Relaxed structures: amorphous Hf48Ba40Ti12 oxide

A learned potential made each cell by melting and quenching, and DFT then relaxed it at 0 K.

A cell of the glass, with its volume free (Ba15Hf18O61Ti5), relaxed in r2SCAN+rVV10:
99
Lattice="11.6533 0 0 0 11.6533 0 0 0 11.6533" pbc="T T T"
O 9.195 4.485 0.053
Hf 7.09 4.345 0.169
O 3.513 1.206 0.434
Ba 0.097 3.992 0.495
O 5.353 3.117 0.567
O 5.528 5.789 0.59
O 9.381 7.285 0.612
Ba 6.976 8.264 0.633
O 8.884 11.375 0.609
Ti 9.356 1.453 0.705
O 2.706 4.72 0.787
O 1.878 7.503 0.974
Hf 11.305 7.72 1.076
O 7.814 2.346 1.223
Hf 3.426 8.996 1.46
Ba 0.378 11.071 1.702
O 10.741 1.854 1.754
O 3.954 7.002 2.017
O 5.214 9.883 2.02
O 0.072 6.007 2.197
O 7.176 4.682 2.266
Ti 5.618 5.805 2.504
Hf 2.08 5.967 2.536
O 10.709 8.91 2.505
O 2.364 9.839 2.815
Ba 3.776 2.284 2.88
O 6.602 7.245 3.003
Ba 9.189 6.279 3.234
Hf 7.876 2.828 3.298
O 1.839 4.124 3.417
O 1.6 0.737 3.599
O 4.533 4.969 3.711
O 8.768 1.208 3.94
Ti 5.267 10.268 3.889
O 6.195 2.541 4.209
Ba 9.365 10.363 4.184
O 4.381 0.13 4.261
Ba 11.452 2.49 4.359
O 9.099 3.997 4.361
O 2.323 6.581 4.392
Hf 2.434 10.929 4.579
O 6.772 10.103 4.847
O 4.083 9.351 4.945
Hf 2.78 4.74 5.165
O 6.925 5.15 5.197
O 3.643 2.962 5.326
O 1.042 9.622 5.363
Ba 5.835 7.415 5.488
O 10.933 0.187 5.608
Hf 5.572 3.66 5.747
O 10.217 6.11 5.961
Hf 8.572 4.885 6.312
O 1.315 4.327 6.467
O 4.343 5.268 6.483
Ba 2.318 7.812 6.581
O 2.234 11.601 6.553
Ba 8.911 1.267 6.722
O 10.088 3.459 6.757
Hf 0.305 10.741 6.852
O 7.919 6.985 6.977
O 5.324 2.062 7.072
O 10.267 9.456 7.059
Ba 5.089 11.097 7.113
O 7.171 3.672 7.296
Hf 9.798 7.522 7.434
Ba 2.783 2.235 7.628
Hf 11.347 4.776 7.593
O 0.168 6.821 7.916
O 4.451 8.725 8.185
O 11.298 0.546 8.266
O 9.518 5.497 8.476
Ti 6.337 2.384 8.668
Ba 5.901 5.987 8.685
O 1.386 9.387 8.661
O 7.11 0.769 8.843
O 0.165 3.688 9.16
O 9.887 7.961 9.433
O 3.552 11.279 9.44
O 4.719 2.224 9.622
Hf 0.04 1.766 9.716
Hf 0.461 7.796 9.713
Hf 3.286 9.208 9.677
O 6.965 3.499 10.008
O 2.419 7.303 9.954
Ba 9.915 10.516 10.009
O 3.986 4.987 10.116
O 2.048 2.222 10.255
Hf 9.4 6.089 10.511
O 9.965 1.763 10.642
O 7.421 6.199 10.658
O 0.675 0.231 10.909
Ti 2.556 0.297 10.854
O 11.477 6.28 10.927
Hf 3.744 3.235 11.066
O 4.461 8.291 11.208
O 11.623 9.058 11.241
Hf 3.562 6.391 11.507
Ba 6.09 0.721 11.562
O 2.693 10.2 11.627

A cell of the glass, with its volume free (Ba16Hf19O62Ti4), relaxed in r2SCAN+rVV10:
101
Lattice="11.7052 0 0 0 11.7052 0 0 0 11.7052" pbc="T T T"
O 11.132 9.839 0.023
O 2.078 3.135 0.297
Hf 5.499 3.149 0.313
Ba 8.979 4.623 0.573
Ti 10.831 11.464 0.741
O 0.677 0.94 0.757
O 0.01 4.662 0.8
Ba 5.259 10.491 0.762
Hf 6.017 6.319 0.987
O 4.962 7.987 1.014
O 6.173 1.444 1.069
Hf 2.77 4.967 1.348
O 3.476 0.63 1.56
O 6.526 4.381 1.638
O 2.754 9.383 1.618
Hf 0.403 2.84 1.716
Ba 11.448 7.784 1.735
O 2.088 6.79 1.78
O 7.755 6.888 1.788
O 7.744 10.239 1.79
O 10.198 2.885 2.113
O 4.176 3.277 2.125
O 4.421 5.876 2.459
O 10.621 11.327 2.502
Ba 8.384 1.192 2.589
Hf 3.575 7.902 2.592
Hf 4.929 1.325 2.855
O 1.657 4.195 2.869
Ba 1.778 11.081 3.049
Ti 5.46 4.303 3.429
O 5.903 11.373 3.385
Ti 7.494 9.895 3.499
O 0.845 1.931 3.556
O 9.872 6.296 3.65
O 9.06 8.813 3.732
O 6.167 2.655 3.824
Hf 7.936 6.987 3.799
O 6.431 8.44 3.78
O 0.24 8.884 4.179
Hf 2.436 2.997 4.326
O 6.633 5.487 4.271
O 3.54 1.319 4.353
O 3.493 8.553 4.458
Ba 10.5 3.91 4.61
O 4.079 4.229 4.71
Hf 10.561 7.754 5.014
O 9.255 1.696 5.076
Ba 10.947 11.376 5.128
O 8.07 10.803 5.21
Ba 4.794 10.837 5.706
O 8.561 7.382 5.849
O 11.669 6.354 5.923
O 1.539 3.267 6.116
Ba 5.037 6.737 6.07
Hf 8.163 0.864 6.506
Ba 1.718 8.545 6.513
O 10.455 9.105 6.592
O 6.271 0.898 6.745
Ba 5.232 3.084 6.841
O 6.358 9.029 6.771
Hf 8.372 9.308 6.757
O 2.636 6.196 6.911
O 1.419 11.553 7.002
O 10.656 4.166 7.175
Hf 1.036 5.197 7.232
Hf 1.509 1.792 7.688
O 8.8 11.131 7.738
O 3.441 1.305 7.805
O 6.848 5.331 7.856
O 11.161 1.513 7.964
O 8.466 2.317 7.992
Ba 9.283 6.273 8.209
O 4.357 9.978 8.183
Ti 10.136 2.946 8.355
O 8.124 8.558 8.642
O 1.472 3.691 8.801
O 4.304 4.472 8.815
O 0.323 6.23 8.772
Hf 6.025 8.972 8.787
Hf 2.868 11.148 8.776
O 1.649 9.593 8.961
Ba 11.084 10.73 9.048
O 5.085 7.3 9.261
Hf 5.945 5.401 9.528
O 1.569 0.964 9.651
O 10.299 3.938 9.937
Ba 7.39 0.882 9.995
Hf 2.969 3.947 10.115
O 6.541 10.132 10.289
O 6.701 3.601 10.514
Hf 11.691 5.321 10.566
Ba 2.796 8.153 10.722
O 3.4 11.11 10.718
O 4.072 2.29 10.756
O 2.054 5.561 10.982
O 7.041 6.368 10.974
O 10.411 6.684 11.101
Ba 8.533 8.72 11.445
O 9.433 0.428 11.534
Hf 2.545 1.068 11.506
O 4.468 4.991 11.579

A cell of the glass, with its volume free (Ba15Hf18O61Ti5), relaxed in r2SCAN+rVV10:
99
Lattice="11.649 0 0 0 11.649 0 0 0 11.649" pbc="T T T"
O 8.881 9.083 0.047
O 10.357 2.809 0.28
O 6.396 7.068 0.352
Hf 10.177 7.674 0.548
Hf 6.25 11.631 0.591
O 1.808 4.506 0.745
O 10.109 0.052 0.875
O 11.397 5.913 0.872
O 6.94 1.924 0.973
O 5.595 4.53 0.954
O 1.443 0.38 1.15
Hf 9.754 4.568 1.13
O 5.508 9.92 1.245
O 1.768 9.249 1.336
Hf 0.194 10.581 1.26
Hf 8.841 1.454 1.689
Ba 4.157 6.792 1.679
O 9.061 6.542 1.76
O 11.003 8.657 2.03
O 8.353 3.624 2.162
O 7.648 11.5 2.217
Ti 1.036 4.989 2.325
Hf 6.246 3.303 2.417
Ba 7.301 8.668 2.388
O 4.602 2.137 2.524
Ba 3.511 11.222 2.536
O 1.467 6.681 2.807
O 11.01 4.359 2.88
Ti 1.257 8.512 2.966
Ba 0.467 1.76 3.145
O 0.566 10.629 3.374
O 9.564 1.46 3.478
O 2.066 3.949 3.468
O 5.031 4.487 3.635
O 2.957 8.803 3.572
Ti 3.591 2.965 3.904
O 2.73 1.41 4.215
Ba 9.952 6.765 4.167
O 5.492 7.72 4.338
O 6.902 2.709 4.373
O 0.146 8.398 4.65
Ba 7.758 0.131 4.872
Ba 9.317 3.381 5.099
O 7.59 5.488 5.17
O 8.162 8.549 5.199
Ti 0.254 10.452 5.205
Hf 3.958 8.572 5.304
Hf 5.912 4.149 5.492
O 0.321 0.622 5.712
O 4.043 3.201 5.703
O 4.439 10.532 5.687
Hf 6.72 7.166 5.978
O 2.799 7.118 6.123
O 1.697 9.776 6.051
O 10.177 10.516 6.077
O 0.018 5.84 6.314
Hf 0.894 7.636 6.433
Ba 2.801 0.748 6.644
O 9.101 1.423 6.757
O 5.451 5.699 6.781
O 5.318 8.39 6.888
Hf 8.903 9.186 7.028
Ba 1.899 4.231 7.088
O 6.633 3.459 7.279
Hf 10.782 0.633 7.449
O 10.686 8.166 7.387
O 7.372 10.51 7.405
Hf 5.383 10.428 7.528
O 7.971 7.478 7.616
O 4.966 0.621 7.993
O 0.001 2.385 7.951
O 0.421 10.855 8.345
O 1.39 7.951 8.413
Ti 5.644 4.532 8.493
Ba 9.829 5.823 8.486
O 3.878 4.37 8.748
Ba 3.814 7.216 8.714
Ba 7.311 1.519 8.762
O 9.491 9.74 9.025
Hf 11.526 9.086 9.067
O 4.625 9.673 9.19
O 6.228 6.089 9.423
O 10.129 0.891 9.59
O 0.379 4.468 9.697
Hf 11.551 2.46 10.032
O 6.257 3.623 10.009
Ba 6.865 8.618 10.066
O 1.62 1.754 10.234
O 11.16 7.302 10.363
Ba 2.722 11 10.416
Hf 9.5 10.886 10.719
O 7.53 11.318 10.729
O 8.823 5.23 11.05
Hf 1.036 5.879 10.958
O 2.747 6.726 11.013
O 11.452 9.977 10.972
Ba 3.788 2.994 11.204
Hf 6.805 5.305 11.191
O 4.511 0.602 11.613

A cell of the glass, with its volume free (Ba16Hf19O62Ti4), relaxed in r2SCAN+rVV10:
101
Lattice="11.867 0 0 0 11.867 0 0 0 11.867" pbc="T T T"
O 3.851 8.971 0.035
O 2.398 2.175 0.104
O 1.565 11.264 0.076
O 10.599 0.835 0.53
O 1.873 5.416 0.47
Ba 9.037 8.054 0.744
O 7.7 2.507 1.015
Ba 1.945 7.879 1.082
Hf 2.871 0.585 1.17
O 11.048 5.249 1.285
Hf 5.317 10.029 1.293
Hf 11.647 11.208 1.423
Ba 6.427 4.494 1.586
O 6.708 11.251 1.893
Ba 1.402 3.586 2.165
O 0.588 9.54 2.358
O 3.616 10.688 2.412
O 5.669 8.492 2.538
O 1.332 0.243 2.724
O 3.444 1.889 2.662
O 10.201 10.683 2.794
Ba 8.648 1.315 2.907
O 8.678 5.248 3.104
O 10.222 7.666 3.074
Hf 10.651 5.589 3.169
O 11.063 3.624 3.561
O 2.87 8.199 3.614
Hf 2.091 10.037 3.622
Ti 10.873 9.205 3.825
O 6.721 3.023 3.902
Hf 4.796 7.541 4.093
O 6.013 5.934 4.185
O 0.551 6.218 4.216
Ba 7.463 9.978 4.244
Hf 2.627 1.187 4.32
Hf 7.584 4.73 4.701
O 0.64 9.018 4.841
O 1.362 2.531 4.951
O 7.238 0.418 5.221
O 3.394 6.352 5.194
O 2.481 11.242 5.185
Ti 1.759 7.21 5.308
O 9.856 9.496 5.259
O 4.2 1.664 5.436
Hf 11.14 2.672 5.366
O 5.485 8.695 5.45
O 9.144 3.372 5.495
Hf 6.151 1.988 5.558
O 10.817 0.819 5.724
O 8.422 5.906 6.119
O 6.607 3.846 6.4
Ba 3.144 4.051 6.367
O 2.426 8.515 6.68
Ba 0.503 10.727 6.905
O 1.296 6.17 6.993
O 11.142 3.562 7.141
Ba 4.663 10.851 7.14
Ba 5.721 6.672 7.224
Ba 9.47 7.926 7.279
Hf 9.132 4.399 7.372
Ba 8.805 0.466 7.502
O 6.053 1.52 7.651
O 7.441 9.957 7.842
O 11.815 8.455 8.239
O 4.741 4.454 8.26
O 8.424 2.864 8.441
Hf 6.388 3.36 8.44
O 1.828 3.547 8.427
Hf 0.327 4.849 8.366
O 10.302 5.673 8.358
Hf 1.904 7.686 8.415
O 7.499 5.222 8.617
O 2.592 11.571 8.877
O 3.768 7.218 9.115
O 11.171 10.969 9.397
O 6.718 7.558 9.539
O 4.764 9.841 9.507
O 1.213 6.191 9.68
Hf 7.548 9.53 9.726
O 10.195 1.391 9.797
Ba 0.954 1.583 9.843
O 9.342 8.715 9.877
O 1.687 9.029 10.091
Hf 11.399 9.064 10.115
O 11.664 4.073 10.292
Ti 6.901 5.686 10.346
Ba 3.422 4.46 10.396
O 8.283 11.343 10.385
O 6.347 3.75 10.488
Hf 4.958 8.011 10.531
Hf 3.048 10.533 10.452
Ti 10.065 11.788 10.726
Ba 9.317 3.357 11.12
Ba 6.488 1.017 11.426
Hf 0.176 5.658 11.414
O 5.336 6.17 11.354
O 11.427 7.552 11.512
O 8.15 5.766 11.56
O 6.5 9.264 11.572
O 10.767 10.153 11.825
O 4.3 11.625 11.843

A cell of the glass, with its volume free (Ba15Hf18O61Ti5), relaxed in r2SCAN+rVV10:
99
Lattice="11.5926 0 0 0 11.5926 0 0 0 11.5926" pbc="T T T"
Ba 5.379 0.621 0.008
O 3.634 7.854 0.193
O 7.381 2.321 0.548
Hf 9.312 6.548 0.451
Ba 1.767 0.573 0.581
O 7.652 11.112 0.765
O 7.728 5.382 0.974
Hf 8.951 1.148 1.11
O 7.476 8.516 1.125
O 0.963 9.625 1.115
Ba 1.226 5.275 1.21
O 5.313 4.073 1.302
O 10.4 5.124 1.276
Ti 10.88 9.947 1.413
O 10.821 0.247 1.463
O 2.046 2.952 1.556
Ba 5.61 6.712 1.553
O 10.193 8.055 1.674
O 4.441 1.285 2.258
O 9.491 2.567 2.335
Hf 3.826 3.222 2.311
Hf 7.102 9.957 2.441
O 5.137 10.137 2.504
Ba 2.712 8.255 2.714
O 3.435 5.414 2.933
Hf 9.944 4.403 3.108
O 8.122 0.021 3.242
O 10.695 10.053 3.398
Ba 0.207 1.663 3.527
O 0.214 4.264 3.517
Hf 10.369 7.997 3.745
O 8.161 8.971 3.813
Ti 4.07 11.241 3.796
Ba 6.832 2.274 3.9
O 9.487 6.217 3.887
O 2.414 0.466 3.955
O 0.64 7.582 4.086
O 4.226 3.304 4.248
O 5.506 6.997 4.248
O 3.365 9.714 4.617
Hf 4.567 5.323 4.685
Hf 9.125 10.638 4.737
O 9.279 3.46 4.812
O 5.12 0.275 5.093
O 10.264 0.573 5.431
O 6.332 4.392 5.419
Ba 7.68 6.654 5.537
O 10.009 8.802 5.695
Ba 0.956 5.534 5.753
Ba 0.911 10.233 5.858
Ba 3.252 1.909 6.007
O 3.512 6.028 6.155
Hf 9.734 2.355 6.356
O 8.046 10.331 6.377
O 7.677 1.908 6.481
Ba 4.583 8.569 6.499
O 0.093 3.075 6.562
Hf 6.841 3.622 7.298
O 1.417 0.772 7.516
Hf 9.051 9.025 7.585
Ba 6.454 0.092 7.749
O 5.056 2.889 7.709
O 9.02 3.844 7.68
O 6.513 5.559 7.735
O 2.422 9.956 7.874
O 9.421 6.915 7.99
O 7.171 8.222 8.021
O 2.496 3.514 8.087
O 0.845 6.37 8.302
O 10.767 9.822 8.254
O 10.273 1.521 8.376
Hf 0.771 2.506 8.393
O 4.08 0.66 8.685
Ba 3.903 5.652 8.782
Ti 2.346 11.397 8.885
O 3.998 8.135 9.009
Ti 3.776 2.458 9.132
Hf 10.77 5.805 9.089
Hf 7.522 6.541 9.128
O 8.429 10.513 9.159
O 7.237 3.048 9.453
O 11.218 3.827 9.522
Hf 9.245 3.056 9.571
Hf 10.33 11.338 9.569
O 2.136 1.818 9.904
Ba 1.058 8.586 9.947
O 0.682 11.262 9.939
O 8.884 5.092 10.15
O 6.094 5.853 10.412
O 4.711 3.125 10.494
O 8.508 7.732 10.491
Ti 4.262 8.995 10.524
O 5.956 9.783 10.547
O 3.18 10.489 10.564
O 9.621 1.407 10.804
O 11.052 6.7 10.799
Hf 7.918 9.566 10.966
O 9.993 10.082 11.256
Hf 6.606 4.052 11.351

A cell of the glass, with its volume free (Ba15Hf18O61Ti5), relaxed in r2SCAN+rVV10:
99
Lattice="11.6109 0 0 0 11.6109 0 0 0 11.6109" pbc="T T T"
Ba 8.121 4.98 0.264
Ba 5.091 6.628 0.55
Ti 3.589 9.622 0.458
O 3.631 4.451 0.898
O 11.172 0.006 1.054
O 2.047 9.489 1.409
O 7.591 11.315 1.516
O 0.189 2.83 1.565
Ba 1.374 5.248 1.621
O 4.741 1.944 1.747
Hf 9.422 0.568 1.776
O 8.865 2.526 1.799
O 10.201 4.943 1.777
Ba 2.038 0.673 1.936
O 4.665 8.787 1.958
O 6.229 4.851 2.129
Ba 7.927 8.793 2.15
O 11.387 7.258 2.347
Hf 4.396 3.682 2.565
Ti 10.191 3.372 2.684
O 9.641 10.602 3.181
Ba 6.123 0.686 3.548
O 2.732 2.754 3.578
Hf 10.344 6.163 3.565
O 8.392 6.684 3.557
O 10.285 1.513 3.697
O 3.269 5.329 3.664
Ba 1.302 8.721 3.683
Ti 4.692 9.286 3.735
O 3.879 10.902 3.731
Hf 7.102 5.056 3.925
O 9.065 4.232 3.978
O 0.094 4.582 4.003
O 5.861 3.335 4.131
O 6.383 9.586 4.139
O 5.792 6.409 4.542
Ti 10.483 11.467 4.514
O 0.576 10.963 4.751
Hf 1.882 4.014 4.881
O 3.639 8.236 4.917
O 10.824 7.274 5.226
Hf 3.98 6.317 5.368
Ba 2.834 0.533 5.827
O 1.877 5.996 5.866
O 3.616 4.139 6.009
O 5.332 1.466 6.078
Hf 5.426 3.472 6.124
O 7.151 4.61 6.117
Ba 8.079 7.557 6.141
O 9.59 11.217 6.075
O 1.129 2.696 6.19
Ba 9.423 3.01 6.169
Hf 0.104 6.297 6.823
O 4.965 6.058 7.229
O 9.843 5.583 7.325
Ba 0.249 9.82 7.372
O 6.576 10.789 7.413
O 8.046 1.396 7.738
Hf 8.546 10.829 7.812
O 1.366 0.609 7.945
O 9.31 8.988 7.947
Hf 5.979 1.062 7.963
O 0.511 4.677 8.032
O 5.762 3.181 8.091
O 2.939 9.902 8.103
Hf 0.945 2.554 8.24
O 0.66 7.459 8.228
Hf 6.568 5.199 8.435
O 10.477 2.765 8.484
O 7.354 7.063 8.633
Ba 2.868 5.538 8.842
Ba 5.186 8.958 8.836
O 4.307 0.585 8.856
O 9.915 0.151 8.992
O 2.597 3.079 9.076
O 8.236 4.103 9.112
Hf 10.301 4.815 9.151
Hf 2.52 11.311 9.346
Hf 8.859 1.959 9.555
O 7.694 10.064 9.734
Hf 8.663 8.114 9.927
O 0.799 10.256 9.924
O 6.813 1.317 10.039
O 5.501 5.188 10.046
O 9.898 6.497 10.181
O 0.465 1.529 10.404
Ba 4.487 2.638 10.744
O 0.478 4.525 10.703
Hf 10.861 11.177 10.721
O 9.783 3.312 10.872
O 3.377 8.245 10.911
Ba 0.563 7.962 11.047
O 10.009 9.363 10.983
Hf 7.036 11.26 11.165
O 9.065 0.707 11.279
O 5.422 10.227 11.347
O 3.05 11.318 11.33
Ti 11.503 2.962 11.364
O 7.555 7.591 11.484
